Relaxed structures from a DFT study of the Ga vacancy at the Ga core of the 30° Shockley partial in GaAs (F-43m)

They can include metastable forms and reference structures, such as a clean host or a free molecule. Learned potentials proposed many of the starting structures, and made any amorphous part.

The defect in the perfect supercell (As288Ga287, charge -2, net moment 1 μB), relaxed in r2SCAN:
575
Lattice="20.8284 -19.6372 0 20.8284 19.6372 0 0 0 16.0337" pbc="T T T"
As 20.824 -17.184 0
Ga 23.137 -16.364 0
As 16.198 -13.909 0.001
As 23.14 -13.91 0
Ga 18.512 -13.091 0
Ga 25.455 -13.088 -0.001
As 11.57 -10.635 0
As 18.513 -10.635 0.001
As 25.456 -10.637 0.002
Ga 13.884 -9.817 0
Ga 20.829 -9.818 0.001
As 13.885 -7.361 0
As 20.83 -7.363 0.001
As 27.783 -7.362 0.004
Ga 9.254 -6.543 -0.001
Ga 16.201 -6.543 0
Ga 23.15 -6.549 0.001
As 9.255 -4.088 -0.001
As 16.201 -4.088 0
As 23.151 -4.093 0.002
As 30.119 -4.117 -0.001
Ga 4.62 -3.272 -0.001
Ga 11.57 -3.267 0
Ga 18.518 -3.271 0
Ga 25.474 -3.283 -0.001
As 4.625 -0.818 -0.001
As 11.571 -0.813 -0.001
As 18.517 -0.816 -0.001
As 25.466 -0.824 0.002
As 32.402 -0.832 0.003
Ga 6.938 0.005 -0.001
Ga 13.886 0.009 -0.001
Ga 20.834 0 0
Ga 27.787 -0.012 -0.001
Ga 41.645 -0.004 -0.001
As 27.776 2.448 0.001
As 6.941 2.458 -0.001
As 34.713 2.454 0.002
Ga 9.256 3.285 -0.001
Ga 23.147 3.271 -0.001
Ga 30.091 3.267 0.001
Ga 37.024 3.271 -0.001
As 30.086 5.726 0
Ga 25.457 6.544 -0.001
Ga 32.399 6.545 0
Ga 27.768 9.819 -0.001
Ga 19.665 -16.367 2.004
As 19.669 -13.911 2.005
As 26.615 -13.906 2.004
Ga 15.041 -13.092 2.004
Ga 21.983 -13.091 2.004
As 15.041 -10.635 2.005
As 21.985 -10.637 2.006
As 28.935 -10.629 1.999
Ga 10.412 -9.817 2.004
Ga 17.356 -9.817 2.005
Ga 24.302 -9.818 2.004
Ga 31.257 -9.8 1.988
As 10.413 -7.361 2.003
As 17.358 -7.362 2.005
As 24.304 -7.364 2.008
As 31.23 -7.352 1.984
Ga 26.627 -6.552 1.999
Ga 12.727 -6.542 2.004
Ga 19.675 -6.545 2.006
Ga 33.55 -6.542 1.955
As 5.783 -4.09 2.003
As 12.728 -4.087 2.004
As 19.676 -4.09 2.005
As 26.628 -4.096 2.006
As 33.541 -4.084 1.987
Ga 8.096 -3.269 2.003
Ga 15.044 -3.268 2.004
Ga 21.995 -3.276 2.005
Ga 28.958 -3.295 1.982
Ga 35.859 -3.293 1.989
As 1.152 -0.819 2.003
As 8.098 -0.815 2.004
As 15.044 -0.814 2.003
As 21.991 -0.82 2.005
As 28.937 -0.831 2.006
As 35.865 -0.828 1.999
Ga 3.465 0 2.003
Ga 10.413 0.008 2.004
Ga 17.36 0.005 2.003
Ga 24.31 -0.006 2.004
Ga 31.253 -0.012 1.999
Ga 38.174 -0.008 2.001
As 31.244 2.45 2.007
As 3.469 2.455 2.004
As 10.414 2.461 2.003
As 17.358 2.458 2
As 24.304 2.451 2.004
As 38.181 2.451 2.004
Ga 5.784 3.278 2.003
Ga 12.729 3.286 2.001
Ga 19.673 3.276 2.002
Ga 26.621 3.267 2.005
Ga 33.557 3.269 2.004
As 12.725 5.737 1.997
As 19.67 5.729 1.998
As 26.616 5.724 2.003
As 33.555 5.728 2.005
Ga 21.985 6.546 2.001
Ga 28.929 6.543 2.005
Ga 8.102 6.559 2.001
Ga 15.036 6.566 1.99
As 15.027 9.023 1.977
As 21.983 9.001 1.998
As 28.927 9 2.003
Ga 17.342 9.829 1.989
Ga 24.296 9.818 2.001
As 17.334 12.281 1.979
As 24.296 12.273 2
Ga 19.651 13.091 1.991
Ga 26.609 13.092 2.002
As 19.663 15.546 1.998
Ga 21.974 16.361 2.002
As 20.825 -17.184 4.008
Ga 23.138 -16.364 4.008
As 16.197 -13.911 4.009
As 23.142 -13.909 4.009
Ga 18.511 -13.092 4.009
Ga 25.458 -13.088 4.008
As 11.57 -10.636 4.009
As 18.513 -10.636 4.009
As 25.46 -10.635 4.009
Ga 13.884 -9.817 4.009
Ga 20.829 -9.819 4.01
Ga 27.781 -9.816 4.005
As 13.885 -7.361 4.009
As 20.831 -7.363 4.011
As 27.778 -7.363 4.012
Ga 30.102 -6.553 4.001
Ga 9.255 -6.543 4.007
Ga 16.201 -6.543 4.009
Ga 23.15 -6.548 4.011
As 9.255 -4.088 4.008
As 16.202 -4.088 4.009
As 23.151 -4.093 4.011
As 30.092 -4.096 4.011
As 37.021 -4.092 4.005
Ga 4.622 -3.272 4.007
Ga 11.57 -3.267 4.008
Ga 18.519 -3.272 4.009
Ga 25.473 -3.281 4.009
Ga 32.412 -3.287 4.003
As 4.626 -0.817 4.008
As 11.571 -0.813 4.008
As 18.518 -0.817 4.007
As 25.465 -0.824 4.011
As 32.4 -0.825 4.012
As 39.336 -0.822 4.007
Ga 6.939 0.005 4.008
Ga 13.886 0.008 4.007
Ga 20.835 -0.001 4.008
Ga 27.785 -0.013 4.009
Ga 34.714 -0.011 4.005
Ga 41.648 -0.004 4.008
As 27.776 2.447 4.01
As 34.712 2.449 4.009
As 6.942 2.458 4.008
As 13.885 2.461 4.006
As 20.832 2.454 4.006
Ga 9.257 3.283 4.007
Ga 16.2 3.283 4.002
Ga 23.148 3.27 4.008
Ga 30.09 3.267 4.011
Ga 37.024 3.268 4.008
As 9.258 5.734 4.007
As 16.196 5.737 3.997
As 23.144 5.725 4.005
As 30.086 5.725 4.01
Ga 25.458 6.543 4.008
Ga 32.399 6.545 4.009
Ga 11.574 6.558 4.005
Ga 18.511 6.552 4.001
As 11.569 9.008 4.004
As 18.507 9.005 3.996
As 25.456 8.999 4.006
Ga 13.883 9.829 3.993
Ga 20.821 9.82 4.001
Ga 27.769 9.818 4.007
As 13.875 12.28 3.992
As 20.819 12.274 3.998
As 27.77 12.274 4.006
Ga 16.189 13.089 3.993
Ga 23.133 13.091 4.002
As 23.138 15.546 4.006
Ga 18.503 16.357 4.006
Ga 19.666 -16.367 6.013
As 19.669 -13.91 6.013
As 26.615 -13.906 6.013
Ga 15.04 -13.093 6.013
Ga 21.984 -13.091 6.013
As 15.041 -10.636 6.013
As 21.987 -10.636 6.014
As 28.933 -10.632 6.015
Ga 10.412 -9.817 6.013
Ga 17.356 -9.818 6.013
Ga 24.305 -9.818 6.015
As 10.412 -7.362 6.012
As 17.358 -7.362 6.014
As 24.308 -7.364 6.017
As 31.244 -7.361 6.022
Ga 26.631 -6.552 6.021
Ga 33.563 -6.551 6.021
Ga 12.727 -6.542 6.013
Ga 19.675 -6.545 6.015
As 5.783 -4.089 6.012
As 12.728 -4.087 6.012
As 19.676 -4.09 6.014
As 26.625 -4.095 6.019
As 33.555 -4.095 6.024
Ga 8.096 -3.269 6.012
Ga 15.043 -3.268 6.013
Ga 21.996 -3.276 6.016
Ga 28.948 -3.287 6.022
Ga 35.869 -3.286 6.018
As 1.153 -0.819 6.012
As 8.098 -0.815 6.012
As 15.043 -0.814 6.012
As 21.992 -0.82 6.014
As 28.936 -0.828 6.019
As 35.867 -0.825 6.015
Ga 3.465 0.001 6.012
Ga 10.413 0.008 6.012
Ga 17.36 0.005 6.01
Ga 24.311 -0.006 6.016
Ga 31.253 -0.014 6.022
Ga 38.179 -0.008 6.014
As 31.244 2.447 6.017
As 3.47 2.456 6.013
As 10.414 2.46 6.012
As 17.358 2.458 6.007
As 24.304 2.451 6.013
As 38.182 2.451 6.013
Ga 5.784 3.278 6.013
Ga 12.729 3.283 6.012
Ga 19.673 3.275 6.009
Ga 26.621 3.265 6.015
Ga 33.557 3.266 6.015
As 12.728 5.734 6.011
As 19.67 5.729 6.006
As 26.615 5.723 6.013
As 33.555 5.725 6.013
Ga 21.985 6.546 6.008
Ga 28.929 6.542 6.014
Ga 8.104 6.554 6.014
Ga 15.042 6.555 6.005
As 15.039 9.006 6.001
As 21.983 9.001 6.006
As 28.927 8.999 6.013
Ga 10.425 9.824 6.018
Ga 17.352 9.822 6.004
Ga 24.296 9.818 6.008
As 17.35 12.275 6.002
As 24.296 12.274 6.007
Ga 19.662 13.089 6.006
Ga 26.609 13.093 6.01
As 19.665 15.545 6.012
Ga 21.976 16.361 6.012
As 20.825 -17.184 8.017
Ga 23.138 -16.364 8.017
As 16.198 -13.911 8.017
As 23.142 -13.909 8.017
Ga 18.511 -13.092 8.017
Ga 25.458 -13.088 8.019
As 11.569 -10.636 8.017
As 18.513 -10.636 8.017
As 25.461 -10.634 8.019
Ga 13.883 -9.817 8.017
Ga 20.829 -9.818 8.018
Ga 27.782 -9.816 8.026
As 13.884 -7.361 8.017
As 20.833 -7.363 8.019
As 27.786 -7.363 8.028
Ga 9.253 -6.543 8.016
Ga 16.2 -6.543 8.017
Ga 23.154 -6.548 8.024
As 9.255 -4.088 8.016
As 16.201 -4.088 8.017
As 23.153 -4.093 8.021
As 30.097 -4.1 8.032
As 37.02 -4.097 8.026
Ga 4.621 -3.272 8.016
Ga 11.57 -3.267 8.017
Ga 18.518 -3.27 8.017
Ga 25.476 -3.282 8.028
As 4.626 -0.817 8.017
As 11.571 -0.813 8.017
As 18.516 -0.815 8.016
As 25.466 -0.824 8.022
As 32.404 -0.834 8.028
As 39.337 -0.823 8.019
Ga 6.939 0.005 8.017
Ga 13.886 0.008 8.016
Ga 20.834 0 8.017
Ga 27.787 -0.014 8.028
Ga 34.715 -0.013 8.026
Ga 41.647 -0.004 8.018
As 27.776 2.446 8.021
As 34.712 2.448 8.019
As 6.942 2.459 8.017
As 13.885 2.46 8.017
As 20.83 2.456 8.015
Ga 9.257 3.283 8.017
Ga 16.201 3.28 8.012
Ga 23.146 3.271 8.017
Ga 30.092 3.262 8.024
Ga 37.024 3.268 8.019
As 9.259 5.735 8.019
As 16.199 5.731 8.011
As 23.142 5.727 8.014
As 30.086 5.722 8.019
Ga 25.457 6.544 8.016
Ga 32.399 6.544 8.017
Ga 11.576 6.561 8.019
Ga 18.512 6.55 8.01
As 11.574 9.009 8.025
As 18.512 9.002 8.009
As 25.454 9 8.014
Ga 13.893 9.829 8.015
Ga 20.823 9.82 8.01
Ga 27.768 9.819 8.016
As 13.879 12.277 8.036
As 20.825 12.274 8.011
As 27.768 12.275 8.015
Ga 16.192 13.081 8.016
Ga 23.135 13.09 8.012
As 23.138 15.546 8.017
Ga 18.501 16.355 8.02
Ga 30.115 -6.558 8.054
Ga 32.42 -3.299 8.056
Ga 19.665 -16.367 10.022
As 19.669 -13.91 10.021
As 26.616 -13.906 10.022
Ga 15.04 -13.092 10.021
Ga 21.984 -13.091 10.022
As 15.041 -10.636 10.021
As 21.986 -10.636 10.021
As 28.937 -10.629 10.029
Ga 10.412 -9.817 10.021
Ga 17.356 -9.817 10.021
Ga 24.303 -9.818 10.024
As 10.412 -7.362 10.02
As 17.357 -7.362 10.021
As 24.313 -7.364 10.027
Ga 26.641 -6.554 10.044
Ga 12.727 -6.542 10.021
Ga 19.674 -6.545 10.022
As 5.782 -4.089 10.02
As 12.728 -4.087 10.021
As 19.675 -4.09 10.022
As 26.634 -4.098 10.032
Ga 8.096 -3.269 10.021
Ga 15.043 -3.268 10.021
Ga 21.994 -3.275 10.024
Ga 35.86 -3.297 10.047
As 1.152 -0.82 10.021
As 8.098 -0.815 10.021
As 15.043 -0.814 10.021
As 21.991 -0.819 10.022
As 28.94 -0.835 10.032
As 35.867 -0.83 10.029
Ga 3.464 0 10.021
Ga 10.412 0.008 10.021
Ga 17.359 0.006 10.02
Ga 24.31 -0.005 10.025
Ga 31.26 -0.025 10.045
Ga 38.173 -0.01 10.026
As 31.247 2.44 10.027
As 3.469 2.455 10.021
As 10.414 2.461 10.021
As 17.357 2.459 10.018
As 24.303 2.452 10.021
As 38.182 2.45 10.022
Ga 5.783 3.279 10.022
Ga 12.728 3.289 10.021
Ga 19.672 3.277 10.019
Ga 26.62 3.267 10.024
Ga 33.557 3.268 10.024
As 12.727 5.738 10.025
As 19.669 5.731 10.018
As 26.614 5.725 10.02
As 33.555 5.726 10.021
Ga 21.983 6.548 10.018
Ga 28.929 6.544 10.021
Ga 8.103 6.559 10.026
Ga 15.041 6.564 10.015
As 15.036 9.006 10.02
As 21.981 9.002 10.018
As 28.926 9.001 10.02
Ga 10.432 9.837 10.046
Ga 17.343 9.828 10.009
Ga 24.294 9.819 10.018
As 17.349 12.277 10.021
As 24.295 12.274 10.018
Ga 19.654 13.087 10.015
Ga 26.608 13.092 10.019
As 19.661 15.544 10.025
Ga 21.971 16.36 10.021
As 31.267 -7.354 10.062
Ga 33.624 -6.595 10.134
As 33.556 -4.12 10.063
Ga 28.965 -3.299 10.059
As 20.824 -17.186 12.025
Ga 23.136 -16.365 12.025
As 16.198 -13.91 12.025
As 23.141 -13.91 12.025
Ga 18.511 -13.091 12.025
Ga 25.456 -13.088 12.027
As 11.57 -10.635 12.025
As 18.513 -10.636 12.025
As 25.458 -10.636 12.026
Ga 13.884 -9.817 12.025
Ga 20.829 -9.818 12.026
Ga 27.776 -9.811 12.037
As 13.885 -7.361 12.025
As 20.831 -7.363 12.026
As 27.808 -7.362 12.041
Ga 9.254 -6.543 12.024
Ga 16.2 -6.543 12.025
Ga 23.15 -6.549 12.028
As 9.255 -4.088 12.025
As 16.201 -4.088 12.025
As 23.151 -4.093 12.028
As 30.127 -4.122 12.05
As 37.006 -4.113 12.048
Ga 4.62 -3.272 12.024
Ga 11.57 -3.267 12.025
Ga 18.518 -3.271 12.026
Ga 25.474 -3.283 12.034
As 32.41 -0.858 12.043
As 4.625 -0.817 12.025
As 11.571 -0.813 12.025
As 18.517 -0.816 12.025
As 25.466 -0.824 12.028
As 39.335 -0.827 12.027
Ga 6.939 0.005 12.025
Ga 13.886 0.009 12.025
Ga 20.834 0.001 12.026
Ga 27.787 -0.012 12.034
Ga 34.708 -0.01 12.037
Ga 41.643 -0.006 12.025
As 27.776 2.448 12.027
As 6.942 2.459 12.025
As 13.885 2.462 12.024
As 20.83 2.456 12.024
As 34.712 2.451 12.026
Ga 9.257 3.287 12.025
Ga 16.199 3.285 12.022
Ga 23.146 3.272 12.025
Ga 30.091 3.267 12.028
Ga 37.024 3.269 12.027
As 9.262 5.737 12.027
As 16.196 5.735 12.021
As 23.142 5.727 12.023
As 30.086 5.725 12.025
Ga 25.456 6.544 12.024
Ga 32.399 6.545 12.025
Ga 11.572 6.589 12.026
Ga 18.507 6.558 12.021
As 11.583 9.028 12.048
As 18.502 9.009 12.021
As 25.454 9 12.023
Ga 20.814 9.821 12.02
Ga 27.768 9.819 12.024
Ga 13.886 9.946 11.996
As 20.82 12.275 12.021
As 27.768 12.275 12.024
Ga 16.079 13.046 11.996
Ga 23.131 13.09 12.022
As 23.137 15.546 12.024
Ga 18.474 16.347 12.027
Ga 30.169 -6.598 12.15
Ga 32.475 -3.341 12.15
As 13.776 12.351 12.255
Ga 19.665 -16.365 14.029
As 19.669 -13.909 14.03
As 26.613 -13.91 14.03
Ga 15.041 -13.091 14.03
Ga 21.983 -13.09 14.03
As 15.041 -10.635 14.029
As 21.985 -10.636 14.03
As 28.935 -10.634 14.03
Ga 10.412 -9.817 14.029
Ga 17.356 -9.817 14.03
Ga 24.302 -9.818 14.031
Ga 31.219 -9.692 14.021
As 10.413 -7.361 14.029
As 17.358 -7.362 14.03
As 24.304 -7.364 14.031
Ga 26.63 -6.558 14.033
Ga 12.727 -6.542 14.029
Ga 19.674 -6.545 14.03
As 5.782 -4.09 14.028
As 12.728 -4.087 14.029
As 19.675 -4.09 14.03
As 26.631 -4.098 14.034
Ga 8.096 -3.269 14.029
Ga 15.044 -3.268 14.03
Ga 21.994 -3.276 14.031
Ga 28.964 -3.298 14.039
Ga 35.749 -3.295 14.024
As 1.151 -0.821 14.029
As 8.098 -0.814 14.029
As 15.043 -0.814 14.029
As 21.991 -0.82 14.03
As 28.941 -0.832 14.034
As 35.87 -0.827 14.03
Ga 3.462 -0.001 14.029
Ga 10.412 0.009 14.029
Ga 17.359 0.006 14.029
Ga 24.31 -0.006 14.031
Ga 31.26 -0.012 14.033
Ga 38.171 -0.006 14.028
As 31.245 2.45 14.031
As 3.467 2.453 14.029
As 10.414 2.461 14.029
As 17.357 2.459 14.027
As 24.304 2.452 14.029
As 38.184 2.454 14.03
Ga 5.78 3.277 14.029
Ga 12.727 3.291 14.027
Ga 19.672 3.278 14.027
Ga 26.62 3.268 14.031
Ga 33.557 3.269 14.03
As 12.726 5.739 14.025
As 19.668 5.731 14.025
As 26.615 5.725 14.029
As 33.556 5.728 14.03
Ga 21.982 6.548 14.027
Ga 28.929 6.544 14.029
Ga 8.099 6.561 14.028
Ga 15.036 6.576 14.021
As 15.023 9.018 13.999
As 21.98 9.002 14.025
As 28.927 9.001 14.028
Ga 17.33 9.837 14.026
Ga 24.293 9.819 14.027
As 17.334 12.286 14
As 24.295 12.274 14.026
Ga 19.641 13.087 14.021
Ga 26.608 13.092 14.028
As 19.66 15.544 14.026
Ga 21.968 16.36 14.027
As 31.515 -7.291 14.063
As 33.582 -4.369 14.068
Ga 30.131 -6.596 15.924
Ga 32.459 -3.302 15.931
Ga 27.774 -9.811 16.024
As 37.011 -4.082 16.009
As 39.337 -0.821 16.031
Ga 34.707 -0.007 16.024
As 13.885 2.461 16.031
As 20.831 2.455 16.031
Ga 16.199 3.285 16.03
As 9.257 5.734 16.031
As 16.195 5.736 16.024
As 23.143 5.727 16.031
Ga 11.569 6.574 16.027
Ga 18.509 6.555 16.029
As 11.555 9.016 16.006
As 18.506 9.006 16.023
As 25.455 9 16.031
Ga 20.818 9.821 16.029
Ga 13.859 9.87 15.99
As 13.832 12.314 15.959
As 20.819 12.275 16.024
As 27.769 12.274 16.032
Ga 16.145 13.098 15.993
Ga 23.131 13.09 16.03
As 23.137 15.546 16.031
Ga 18.488 16.356 16.028
